Relaxed structures from a DFT study of the etch step (*O)SiF3 + PF5(g) → *OPF4 + SiF4(g) (PF5 breaking the last Si-O back bond; once the site has reacted with 2 HF) on α-cristobalite SiO2(101) with 4.9 single silanols per nm²

They can include metastable forms, forms that only their symmetry keeps from distorting, and reference structures, such as a clean host or a free molecule. Many lattices were held, and may come from another functional. Learned potentials proposed many of the starting structures, and made any amorphous part.

A slab (8 F, 17 H, 63 O, 1 P and 32 Si atoms), relaxed in r2SCAN+rVV10 with the first 40 atoms held:
121
Lattice="12.8567 0 0 -2.0524 12.6918 0 0 0 25" pbc="T T F"
H 7.08 2.814 6
H 3.353 5.987 6
H -0.375 9.16 6
H 8.755 12.333 6
H 1.73 0.184 6.474
H 10.859 3.357 6.474
H 7.132 6.53 6.474
H 3.405 9.703 6.474
O 5.86 1.102 7.332
O 2.133 4.275 7.332
O 11.262 7.448 7.332
O 7.535 10.621 7.332
Si 6.589 2.542 7.355
Si 2.862 5.715 7.355
Si -0.866 8.888 7.355
Si 8.264 12.061 7.355
Si 2.254 0.295 7.843
O 9.267 0.518 7.774
Si 11.383 3.467 7.843
O 5.539 3.691 7.774
Si 7.656 6.64 7.843
O 1.812 6.864 7.774
Si 3.929 9.813 7.843
O 10.941 10.037 7.774
O 0 2.816 7.898
O 9.129 5.989 7.898
O 5.402 9.162 7.898
O 1.675 12.335 7.898
Si 5.232 0.017 8.345
O 2.383 1.84 8.29
Si 1.505 3.19 8.345
O 11.512 5.013 8.29
Si 10.634 6.363 8.345
O 7.785 8.186 8.29
Si 6.907 9.536 8.345
O 4.058 11.358 8.29
O 7.806 2.577 8.414
O 4.078 5.75 8.414
O 0.351 8.923 8.414
O 9.481 12.096 8.414
Si 9.098 1.718 8.844
O 10.408 2.664 8.872
Si 5.38 4.893 8.851
O 6.679 5.853 8.861
Si 1.651 8.064 8.852
O 2.952 9.023 8.865
Si 10.778 11.239 8.853
O -0.773 12.191 8.865
O 1.559 3.861 9.812
O 10.665 7.051 9.804
O 6.955 10.161 9.826
O 5.267 0.59 9.858
O 8.841 1.121 10.34
O 5.226 4.295 10.339
O 1.462 7.476 10.345
O 10.554 10.693 10.355
H 5.425 11.998 10.873
O 9.167 5.449 11.2
Si 9.985 6.843 11.247
Si 4.543 0.452 11.306
O 0.207 2.192 11.26
Si 0.935 3.636 11.279
O 5.425 8.599 11.335
Si 6.236 9.989 11.262
O 1.632 11.761 11.309
O 5.21 11.243 11.439
O 3.582 1.735 11.529
O -0.125 4.817 11.594
O 8.986 8.063 11.589
O 10.97 0.756 11.833
Si 9.519 1.438 11.78
Si 5.729 4.552 11.86
Si 1.946 7.699 11.876
Si 11.058 10.878 11.883
O 9.646 3.017 12.051
O 7.202 3.937 12.116
O 3.409 7.072 12.124
O -0.354 10.187 12.065
O 5.834 6.134 12.163
O 2.056 9.274 12.224
Si 12.467 1.127 12.317
Si 8.747 4.343 12.311
O -1.612 12.435 12.294
O 2.084 3.697 12.414
O 11.151 6.812 12.369
Si 4.95 7.467 12.404
O 7.391 10.04 12.396
Si 1.175 10.621 12.363
O 5.605 0.506 12.527
H 4.179 12.459 12.566
Si 3.406 2.812 12.737
Si -0.386 5.946 12.729
Si 8.71 9.167 12.749
O 4.684 3.802 12.831
O 0.882 6.944 12.838
O 8.6 0.744 12.922
O 9.985 10.156 12.855
O 12.468 1.831 13.78
O 9.021 4.935 13.8
O 5.111 8.014 13.917
O 1.357 11.228 13.866
H 9.944 4.931 14.097
O -0.766 5.227 14.143
O 3.135 2.068 14.15
H 6.007 8.193 14.231
O 8.352 8.431 14.155
H 8.761 7.577 14.337
Si 8.656 0.056 14.357
H 3.771 1.388 14.399
H -0.317 4.4 14.354
H 0.022 1.373 14.523
H 1.738 10.632 14.518
F 5.473 11.666 14.464
F 7.991 12.066 14.635
F -1.304 11.299 15.132
F 8.417 1.113 15.489
F 0.715 0.565 16.137
P -0.556 11.875 16.346
F 0.773 12.651 16.307
F 0.241 10.517 16.505
F -1.21 11.698 17.722

A slab (8 F, 17 H, 63 O, 1 P and 32 Si atoms), relaxed in r2SCAN+rVV10 with the first 40 atoms held:
121
Lattice="12.8567 0 0 -2.0524 12.6918 0 0 0 25" pbc="T T F"
H 7.08 2.814 6
H 3.353 5.987 6
H -0.375 9.16 6
H 8.755 12.333 6
H 1.73 0.184 6.474
H 10.859 3.357 6.474
H 7.132 6.53 6.474
H 3.405 9.703 6.474
O 5.86 1.102 7.332
O 2.133 4.275 7.332
O 11.262 7.448 7.332
O 7.535 10.621 7.332
Si 6.589 2.542 7.355
Si 2.862 5.715 7.355
Si -0.866 8.888 7.355
Si 8.264 12.061 7.355
Si 2.254 0.295 7.843
O 9.267 0.518 7.774
Si 11.383 3.467 7.843
O 5.539 3.691 7.774
Si 7.656 6.64 7.843
O 1.812 6.864 7.774
Si 3.929 9.813 7.843
O 10.941 10.037 7.774
O 0 2.816 7.898
O 9.129 5.989 7.898
O 5.402 9.162 7.898
O 1.675 12.335 7.898
Si 5.232 0.017 8.345
O 2.383 1.84 8.29
Si 1.505 3.19 8.345
O 11.512 5.013 8.29
Si 10.634 6.363 8.345
O 7.785 8.186 8.29
Si 6.907 9.536 8.345
O 4.058 11.358 8.29
O 7.806 2.577 8.414
O 4.078 5.75 8.414
O 0.351 8.923 8.414
O 9.481 12.096 8.414
Si 9.103 1.718 8.849
O 10.408 2.668 8.869
Si 5.379 4.893 8.852
O 6.679 5.851 8.861
Si 1.65 8.064 8.853
O 2.954 9.021 8.864
Si 10.779 11.238 8.851
O -0.775 12.192 8.863
O 1.542 3.87 9.806
O 10.662 7.055 9.803
O 6.956 10.152 9.83
O 5.259 0.609 9.853
O 5.207 4.298 10.341
O 1.456 7.483 10.347
O 10.552 10.682 10.349
O 8.898 1.119 10.355
H 5.516 12.041 10.875
O 0.106 2.234 11.224
O 9.068 5.551 11.209
Si 9.958 6.897 11.24
O 1.602 11.737 11.227
Si 4.52 0.42 11.287
Si 0.878 3.656 11.254
Si 6.233 10.002 11.266
O 5.396 8.629 11.357
O 5.234 11.285 11.413
O 3.575 1.703 11.569
O -0.152 4.862 11.569
O 8.996 8.148 11.563
Si 9.471 1.536 11.825
Si 5.687 4.563 11.869
Si 1.922 7.725 11.882
Si 11.044 10.919 11.874
O 9.637 3.129 11.963
O 10.897 0.848 12.087
O 7.164 3.958 12.129
O 3.38 7.096 12.146
O -0.379 10.225 12.097
O 5.79 6.145 12.168
O 2.039 9.303 12.209
O -1.642 12.491 12.208
Si 8.701 4.411 12.297
Si 12.454 1.183 12.352
O 2.034 3.688 12.383
O 11.111 6.834 12.374
Si 4.921 7.487 12.42
O 7.374 10.064 12.407
Si 1.155 10.649 12.35
H 4.184 12.334 12.401
O 5.585 0.362 12.51
Si 3.356 2.816 12.732
Si -0.418 5.974 12.72
Si 8.709 9.22 12.744
O 4.633 3.803 12.83
O 0.846 6.976 12.835
O 8.412 0.983 12.915
O 9.973 10.219 12.862
O -0.198 1.854 13.821
O 8.989 4.934 13.806
O 1.305 11.278 13.842
O 5.091 8.029 13.933
O 2.996 2.102 14.149
H 9.918 4.944 14.089
O -0.797 5.235 14.124
H 0.67 1.721 14.227
O 8.365 8.495 14.158
H -0.352 4.404 14.329
H 5.985 8.197 14.257
H 2.152 11.156 14.279
Si 7.851 1.02 14.406
H 3.551 1.365 14.426
H 8.89 7.739 14.439
F 6.737 2.099 14.618
F 8.611 11.942 14.622
F 5.215 12.304 14.781
F 9.006 1.361 15.418
F 10.696 11.986 15.35
P 9.277 11.694 15.994
F 9.76 10.289 16.404
F 7.857 11.39 16.618
F 11.526 0.173 16.973

A slab (4 F, 17 H, 63 O, 1 P and 31 Si atoms), relaxed in r2SCAN+rVV10 with the first 40 atoms held:
116
Lattice="12.8567 0 0 -2.0524 12.6918 0 0 0 25" pbc="T T F"
H 7.08 2.814 6
H 3.353 5.987 6
H -0.375 9.16 6
H 8.755 12.333 6
H 1.73 0.184 6.474
H 10.859 3.357 6.474
H 7.132 6.53 6.474
H 3.405 9.703 6.474
O 5.86 1.102 7.332
O 2.133 4.275 7.332
O 11.262 7.448 7.332
O 7.535 10.621 7.332
Si 6.589 2.542 7.355
Si 2.862 5.715 7.355
Si -0.866 8.888 7.355
Si 8.264 12.061 7.355
Si 2.254 0.295 7.843
O 9.267 0.518 7.774
Si 11.383 3.467 7.843
O 5.539 3.691 7.774
Si 7.656 6.64 7.843
O 1.812 6.864 7.774
Si 3.929 9.813 7.843
O 10.941 10.037 7.774
O 0 2.816 7.898
O 9.129 5.989 7.898
O 5.402 9.162 7.898
O 1.675 12.335 7.898
Si 5.232 0.017 8.345
O 2.383 1.84 8.29
Si 1.505 3.19 8.345
O 11.512 5.013 8.29
Si 10.634 6.363 8.345
O 7.785 8.186 8.29
Si 6.907 9.536 8.345
O 4.058 11.358 8.29
O 7.806 2.577 8.414
O 4.078 5.75 8.414
O 0.351 8.923 8.414
O 9.481 12.096 8.414
Si 9.106 1.72 8.846
Si 10.778 11.237 8.849
O 10.409 2.672 8.87
Si 5.379 4.892 8.853
O 6.679 5.849 8.862
Si 1.651 8.065 8.854
O 2.953 9.021 8.864
O -0.774 12.19 8.864
O 1.544 3.885 9.799
O 10.655 7.044 9.808
O 6.938 10.156 9.829
O 5.267 0.598 9.855
O 5.207 4.295 10.342
O 10.539 10.669 10.339
O 8.927 1.127 10.358
O 1.452 7.494 10.352
H 5.362 12.001 10.962
O 0.147 2.212 11.205
Si 0.88 3.655 11.245
O 9.076 5.517 11.215
Si 9.95 6.878 11.244
Si 4.51 0.453 11.284
O 5.436 8.568 11.347
Si 6.205 9.985 11.262
O 1.632 11.745 11.284
O 5.122 11.187 11.424
O 3.51 1.72 11.468
O -0.175 4.837 11.562
O 8.991 8.133 11.566
Si 9.528 1.51 11.815
Si 5.677 4.532 11.876
Si 1.914 7.711 11.892
Si 11.043 10.891 11.861
O 9.613 3.093 12.031
O 10.956 0.842 12.093
O 7.157 3.934 12.141
O 3.376 7.088 12.144
O -0.379 10.183 12.057
O 5.77 6.105 12.212
O -1.601 12.459 12.192
Si 12.521 1.165 12.347
Si 8.689 4.396 12.32
O 2.013 9.28 12.269
O 2.031 3.704 12.381
O 11.107 6.819 12.376
Si 4.921 7.465 12.427
O 7.366 10.077 12.39
Si 1.145 10.638 12.361
O 5.526 0.578 12.534
Si 3.334 2.785 12.683
Si -0.43 5.947 12.719
Si 8.691 9.217 12.739
H 4.074 12.534 12.72
O 4.627 3.745 12.821
O 0.842 6.939 12.834
O 8.473 0.777 12.86
O 9.957 10.223 12.857
O -0.086 1.822 13.811
O 8.963 4.974 13.812
O 1.312 11.339 13.822
O 5.079 8.026 13.934
H 0.832 1.787 14.127
O 2.964 2.007 14.068
H 9.878 4.93 14.127
O -0.803 5.205 14.122
O 8.342 8.463 14.137
H 5.971 8.235 14.242
H 3.483 1.218 14.269
H -0.381 4.358 14.31
H 8.771 7.621 14.325
F 5.372 12.078 14.293
P 8.518 0.546 14.404
F 9.621 1.696 14.624
H 1.374 10.764 14.589
F 7.446 12.22 15.032
F 7.558 1.333 15.325

A slab (4 F, 17 H, 63 O, 1 P and 31 Si atoms), relaxed in r2SCAN+rVV10 with the first 40 atoms held:
116
Lattice="12.8567 0 0 -2.0524 12.6918 0 0 0 25" pbc="T T F"
H 7.08 2.814 6
H 3.353 5.987 6
H -0.375 9.16 6
H 8.755 12.333 6
H 1.73 0.184 6.474
H 10.859 3.357 6.474
H 7.132 6.53 6.474
H 3.405 9.703 6.474
O 5.86 1.102 7.332
O 2.133 4.275 7.332
O 11.262 7.448 7.332
O 7.535 10.621 7.332
Si 6.589 2.542 7.355
Si 2.862 5.715 7.355
Si -0.866 8.888 7.355
Si 8.264 12.061 7.355
Si 2.254 0.295 7.843
O 9.267 0.518 7.774
Si 11.383 3.467 7.843
O 5.539 3.691 7.774
Si 7.656 6.64 7.843
O 1.812 6.864 7.774
Si 3.929 9.813 7.843
O 10.941 10.037 7.774
O 0 2.816 7.898
O 9.129 5.989 7.898
O 5.402 9.162 7.898
O 1.675 12.335 7.898
Si 5.232 0.017 8.345
O 2.383 1.84 8.29
Si 1.505 3.19 8.345
O 11.512 5.013 8.29
Si 10.634 6.363 8.345
O 7.785 8.186 8.29
Si 6.907 9.536 8.345
O 4.058 11.358 8.29
O 7.806 2.577 8.414
O 4.078 5.75 8.414
O 0.351 8.923 8.414
O 9.481 12.096 8.414
Si 9.105 1.719 8.848
Si 10.778 11.238 8.848
O 10.409 2.673 8.868
Si 5.379 4.891 8.856
O 6.682 5.845 8.863
Si 1.651 8.066 8.853
O 2.955 9.019 8.867
O -0.773 12.19 8.867
O 5.248 0.635 9.835
O 1.555 3.865 9.808
O 10.673 7.024 9.815
O 6.892 10.183 9.824
O 10.543 10.662 10.338
O 8.938 1.149 10.364
O 5.203 4.303 10.352
O 1.447 7.5 10.353
O 0.179 2.155 11.206
O 9.147 5.433 11.218
O 5.646 8.348 11.24
Si 4.56 0.419 11.277
Si 0.905 3.602 11.254
Si 9.998 6.812 11.257
Si 6.25 9.857 11.267
O 1.746 11.676 11.294
O 3.463 1.59 11.541
O -0.157 4.771 11.588
O 9.019 8.044 11.596
O 5.085 10.943 11.577
Si 9.551 1.457 11.821
Si 5.694 4.446 11.892
Si 1.953 7.675 11.882
Si 11.078 10.849 11.853
O -0.331 10.155 12.006
O 10.979 0.779 12.08
O 9.646 3.027 12.125
O 7.188 3.856 12.097
O 3.435 7.067 12.056
O -1.574 12.41 12.221
H 6.562 0.364 12.273
Si 12.54 1.115 12.349
Si 8.711 4.336 12.328
O 2.046 9.231 12.32
O 2.06 3.65 12.388
O 5.778 5.987 12.351
O 11.163 6.774 12.381
Si 4.984 7.392 12.376
O 7.424 9.997 12.38
Si 1.187 10.598 12.358
O 5.643 0.587 12.466
H 4.77 10.936 12.49
Si 3.335 2.702 12.715
Si -0.38 5.896 12.735
O 4.663 3.614 12.817
O 0.911 6.868 12.83
Si 8.746 9.146 12.754
O 8.496 0.692 12.866
O 10.018 10.146 12.854
O -0.085 1.786 13.811
O 8.929 4.957 13.816
O 5.089 8.114 13.824
O 1.307 11.324 13.815
H 0.831 1.759 14.135
O 2.95 1.977 14.126
H 9.832 4.899 14.163
O -0.746 5.177 14.151
H 5.973 8.254 14.187
O 8.404 8.416 14.166
H 3.415 1.155 14.327
H -0.351 4.315 14.326
H 8.775 7.541 14.327
F 5.49 11.882 14.264
P 8.632 0.358 14.39
F 9.724 1.508 14.632
H 1.271 10.765 14.595
F 7.607 12.005 14.88
F 7.713 1.057 15.417

A slab (4 F, 17 H, 63 O, 1 P and 31 Si atoms), relaxed in r2SCAN+rVV10 with the first 40 atoms held:
116
Lattice="12.8567 0 0 -2.0524 12.6918 0 0 0 25" pbc="T T F"
H 7.08 2.814 6
H 3.353 5.987 6
H -0.375 9.16 6
H 8.755 12.333 6
H 1.73 0.184 6.474
H 10.859 3.357 6.474
H 7.132 6.53 6.474
H 3.405 9.703 6.474
O 5.86 1.102 7.332
O 2.133 4.275 7.332
O 11.262 7.448 7.332
O 7.535 10.621 7.332
Si 6.589 2.542 7.355
Si 2.862 5.715 7.355
Si -0.866 8.888 7.355
Si 8.264 12.061 7.355
Si 2.254 0.295 7.843
O 9.267 0.518 7.774
Si 11.383 3.467 7.843
O 5.539 3.691 7.774
Si 7.656 6.64 7.843
O 1.812 6.864 7.774
Si 3.929 9.813 7.843
O 10.941 10.037 7.774
O 0 2.816 7.898
O 9.129 5.989 7.898
O 5.402 9.162 7.898
O 1.675 12.335 7.898
Si 5.232 0.017 8.345
O 2.383 1.84 8.29
Si 1.505 3.19 8.345
O 11.512 5.013 8.29
Si 10.634 6.363 8.345
O 7.785 8.186 8.29
Si 6.907 9.536 8.345
O 4.058 11.358 8.29
O 7.806 2.577 8.414
O 4.078 5.75 8.414
O 0.351 8.923 8.414
O 9.481 12.096 8.414
Si 9.105 1.719 8.847
Si 10.779 11.238 8.846
O 10.408 2.671 8.87
Si 5.378 4.893 8.852
O 6.679 5.849 8.863
Si 1.65 8.065 8.853
O 2.954 9.02 8.865
O -0.773 12.19 8.864
O 1.554 3.89 9.796
O 10.632 7.037 9.813
O 6.953 10.15 9.83
O 5.275 0.597 9.856
O 5.194 4.301 10.342
O 10.546 10.666 10.333
O 8.928 1.114 10.355
O 1.445 7.501 10.353
H 5.394 11.989 10.972
O 0.164 2.208 11.188
Si 0.894 3.652 11.241
Si 4.537 0.44 11.292
O 9.098 5.509 11.271
Si 9.959 6.879 11.273
O 5.426 8.569 11.342
Si 6.231 9.971 11.264
O 1.688 11.716 11.299
O 5.149 11.175 11.433
O 3.521 1.691 11.487
O -0.161 4.828 11.567
O 9 8.132 11.609
Si 9.547 1.488 11.809
Si 11.065 10.893 11.846
Si 5.685 4.51 11.873
Si 1.921 7.696 11.889
O 9.621 3.068 12.032
O -0.36 10.169 12.033
O 10.982 0.821 12.061
O 7.161 3.899 12.1
O 3.39 7.069 12.109
O 5.782 6.082 12.233
O -1.559 12.461 12.168
Si 12.543 1.156 12.326
Si 8.688 4.364 12.34
O 2.034 9.261 12.295
O 2.047 3.691 12.375
O 11.145 6.826 12.37
Si 4.935 7.441 12.4
O 7.373 10.038 12.405
Si 1.158 10.621 12.363
O 5.561 0.573 12.536
Si 3.343 2.77 12.69
Si -0.414 5.936 12.729
H 4.127 12.54 12.704
O 4.64 3.726 12.824
O 0.87 6.918 12.842
Si 8.731 9.228 12.786
O 8.511 0.735 12.863
O 9.982 10.254 12.854
O -0.076 1.811 13.793
O 1.292 11.329 13.826
O 8.876 4.867 13.861
O 5.231 7.947 13.92
H 0.841 1.787 14.112
O 2.968 2.006 14.081
O -0.778 5.196 14.13
H 9.774 5.023 14.183
O 8.594 8.553 14.245
H 4.92 8.817 14.183
H 3.488 1.22 14.29
H -0.414 4.316 14.285
F 5.431 11.994 14.272
P 8.6 0.451 14.395
H 7.784 8.066 14.432
F 9.718 1.577 14.628
H 1.007 10.821 14.591
F 7.527 12.087 14.957
F 7.671 1.205 15.372

A slab (4 F, 17 H, 63 O, 1 P and 31 Si atoms), relaxed in r2SCAN+rVV10 with the first 40 atoms held:
116
Lattice="12.8567 0 0 -2.0524 12.6918 0 0 0 25" pbc="T T F"
H 7.08 2.814 6
H 3.353 5.987 6
H -0.375 9.16 6
H 8.755 12.333 6
H 1.73 0.184 6.474
H 10.859 3.357 6.474
H 7.132 6.53 6.474
H 3.405 9.703 6.474
O 5.86 1.102 7.332
O 2.133 4.275 7.332
O 11.262 7.448 7.332
O 7.535 10.621 7.332
Si 6.589 2.542 7.355
Si 2.862 5.715 7.355
Si -0.866 8.888 7.355
Si 8.264 12.061 7.355
Si 2.254 0.294 7.843
O 9.266 0.518 7.774
Si 11.383 3.467 7.843
O 5.539 3.691 7.774
Si 7.656 6.64 7.843
O 1.812 6.864 7.774
Si 3.929 9.813 7.843
O 10.942 10.037 7.774
O 0 2.816 7.898
O 9.129 5.989 7.898
O 5.402 9.162 7.898
O 1.675 12.335 7.898
Si 5.232 0.017 8.345
O 2.383 1.84 8.29
Si 1.505 3.19 8.345
O 11.512 5.013 8.29
Si 10.634 6.363 8.345
O 7.785 8.186 8.29
Si 6.907 9.536 8.345
O 4.058 11.358 8.29
O 7.806 2.577 8.414
O 4.078 5.75 8.414
O 0.351 8.923 8.414
O 9.48 12.096 8.414
Si 9.106 1.719 8.847
Si 10.778 11.237 8.848
O 10.409 2.671 8.871
Si 5.378 4.893 8.853
O 6.679 5.849 8.862
Si 1.651 8.065 8.854
O 2.954 9.022 8.865
O -0.775 12.191 8.865
O 1.543 3.883 9.801
O 10.654 7.043 9.809
O 6.939 10.159 9.828
O 5.27 0.602 9.854
O 5.205 4.295 10.341
O 10.541 10.664 10.336
O 8.928 1.122 10.358
O 1.455 7.496 10.352
H 5.367 12.004 10.947
O 0.139 2.227 11.217
Si 0.882 3.665 11.249
O 9.076 5.525 11.227
Si 9.952 6.884 11.248
Si 4.514 0.462 11.283
Si 6.21 9.993 11.263
O 1.632 11.757 11.285
O 5.44 8.577 11.351
O 5.131 11.198 11.425
O 3.517 1.73 11.468
O -0.164 4.855 11.566
O 8.997 8.142 11.568
Si 9.532 1.51 11.814
Si 5.68 4.535 11.874
Si 1.922 7.72 11.889
Si 11.051 10.894 11.854
O 9.617 3.094 12.017
O 10.958 0.84 12.095
O 7.159 3.932 12.134
O 3.382 7.092 12.142
O -0.371 10.186 12.052
O 5.777 6.11 12.203
O -1.592 12.465 12.171
Si 12.523 1.165 12.348
Si 8.691 4.393 12.32
O 2.027 9.291 12.258
O 2.033 3.709 12.385
O 11.11 6.829 12.379
Si 4.927 7.468 12.425
O 7.372 10.085 12.389
Si 1.152 10.644 12.357
O 5.533 0.585 12.531
Si 3.338 2.793 12.685
Si -0.422 5.966 12.722
Si 8.698 9.229 12.739
H 4.087 12.543 12.707
O 4.63 3.755 12.824
O 0.848 6.96 12.837
O 8.478 0.785 12.867
O 9.966 10.232 12.856
O -0.082 1.795 13.823
O 8.959 4.95 13.819
O 1.316 11.335 13.824
O 5.086 8.021 13.936
H 0.837 1.763 14.134
O 2.973 2.014 14.07
H 9.87 4.891 14.144
O -0.79 5.233 14.131
O 8.345 8.483 14.14
H 5.978 8.224 14.245
H 3.502 1.232 14.275
F 5.374 12.104 14.314
P 8.518 0.576 14.414
H -0.314 4.427 14.362
H 8.818 7.675 14.364
F 9.621 1.729 14.622
H 1.408 10.752 14.582
F 7.443 12.261 15.064
F 7.554 1.376 15.319

A slab (4 F, 17 H, 63 O, 1 P and 31 Si atoms), relaxed in r2SCAN+rVV10 with the first 40 atoms held:
116
Lattice="12.8567 0 0 -2.0524 12.6918 0 0 0 25" pbc="T T F"
H 7.08 2.814 6
H 3.353 5.987 6
H -0.375 9.16 6
H 8.755 12.333 6
H 1.73 0.184 6.474
H 10.859 3.357 6.474
H 7.132 6.53 6.474
H 3.405 9.703 6.474
O 5.86 1.102 7.332
O 2.133 4.275 7.332
O 11.262 7.448 7.332
O 7.535 10.621 7.332
Si 6.589 2.542 7.355
Si 2.862 5.715 7.355
Si -0.866 8.888 7.355
Si 8.264 12.061 7.355
Si 2.254 0.295 7.843
O 9.267 0.518 7.774
Si 11.383 3.467 7.843
O 5.539 3.691 7.774
Si 7.656 6.64 7.843
O 1.812 6.864 7.774
Si 3.929 9.813 7.843
O 10.941 10.037 7.774
O 0 2.816 7.898
O 9.129 5.989 7.898
O 5.402 9.162 7.898
O 1.675 12.335 7.898
Si 5.232 0.017 8.345
O 2.383 1.84 8.29
Si 1.505 3.19 8.345
O 11.512 5.013 8.29
Si 10.634 6.363 8.345
O 7.785 8.186 8.29
Si 6.907 9.536 8.345
O 4.058 11.358 8.29
O 7.806 2.577 8.414
O 4.078 5.75 8.414
O 0.351 8.923 8.414
O 9.481 12.096 8.414
Si 9.106 1.72 8.846
Si 10.777 11.237 8.848
O 10.409 2.672 8.87
Si 5.378 4.892 8.853
O 6.679 5.849 8.862
Si 1.651 8.065 8.855
O 2.953 9.022 8.864
O -0.774 12.19 8.864
O 1.544 3.884 9.8
O 10.655 7.043 9.808
O 6.938 10.157 9.828
O 5.268 0.599 9.855
O 5.206 4.293 10.341
O 10.538 10.668 10.338
O 8.926 1.126 10.357
O 1.454 7.497 10.354
H 5.363 12.001 10.962
O 0.145 2.216 11.209
Si 0.882 3.658 11.247
O 9.076 5.519 11.218
Si 9.951 6.88 11.246
Si 4.512 0.456 11.284
O 5.439 8.569 11.348
Si 6.206 9.987 11.262
O 1.634 11.747 11.286
O 5.123 11.188 11.425
O 3.512 1.722 11.468
O -0.17 4.842 11.564
O 8.993 8.136 11.566
Si 9.53 1.51 11.813
Si 5.678 4.53 11.876
Si 1.917 7.715 11.894
Si 11.043 10.891 11.858
O 9.616 3.093 12.025
O 10.958 0.841 12.089
O 7.158 3.931 12.137
O 3.379 7.091 12.146
O -0.379 10.182 12.053
O 5.771 6.104 12.208
O -1.598 12.46 12.187
Si 12.522 1.164 12.347
Si 8.69 4.394 12.32
O 2.016 9.285 12.27
O 2.033 3.705 12.383
O 11.108 6.822 12.376
Si 4.925 7.465 12.427
O 7.368 10.081 12.388
Si 1.144 10.64 12.359
O 5.528 0.58 12.534
Si 3.335 2.786 12.685
Si -0.428 5.953 12.721
Si 8.692 9.22 12.739
H 4.078 12.537 12.719
O 4.628 3.746 12.823
O 0.844 6.946 12.837
O 8.475 0.78 12.861
O 9.96 10.224 12.858
O -0.086 1.813 13.815
O 8.96 4.964 13.814
O 1.3 11.343 13.821
O 5.089 8.021 13.935
H 0.832 1.779 14.129
O 2.966 2.005 14.068
H 9.876 4.921 14.131
O -0.801 5.212 14.125
O 8.338 8.468 14.136
H 5.983 8.221 14.243
H 3.479 1.21 14.261
H -0.366 4.375 14.324
H 8.783 7.64 14.341
F 5.384 12.079 14.301
P 8.538 0.54 14.403
F 9.649 1.684 14.618
H 1.308 10.769 14.591
F 7.472 12.205 15.005
F 7.595 1.327 15.341
